Relaxed crystal structures

Cu2InS3 (Fdd2), relaxed in HSE06:
{"group": "Fdd2", "cell": {"a": 7.679, "b": 22.89, "c": 10.962}, "sites": [["Cu", "8a", 0, 0, 0], ["Cu", "8a", 0, 0, 0.4956], ["Cu", "16b", 0.0051, 0.1641, 0.4914], ["In", "16b", 0.0082, 0.3283, 0.4938], ["S", "16b", -0.0003, 0.242, 0.361], ["S", "16b", 0.01, 0.0807, 0.8699], ["S", "16b", 0.0181, 0.4183, 0.8754]]}

Mg2HgS3 (Fdd2), relaxed in HSE06:
{"group": "Fdd2", "cell": {"a": 8.115, "b": 24.345, "c": 11.505}, "sites": [["Mg", "8a", 0, 0, 0], ["Mg", "8a", 0, 0, 0.4987], ["Mg", "16b", 0.0014, 0.1658, 0.4981], ["Hg", "16b", 0.0002, 0.3312, 0.4991], ["S", "16b", 0, 0.2458, 0.3689], ["S", "16b", 0.0095, 0.0813, 0.8751], ["S", "16b", 0.0084, 0.4172, 0.8773]]}

Mg2HgS3 (Cmc21), relaxed in HSE06:
{"group": "Cmc2_1", "cell": {"a": 12.199, "b": 7.046, "c": 6.617}, "sites": [["Mg", "8b", 0.1682, 0.3334, 0], ["Hg", "4a", 0, 0.1727, 0.5001], ["S", "8b", 0.1728, 0.3408, 0.371], ["S", "4a", 0, 0.1759, 0.8884]]}
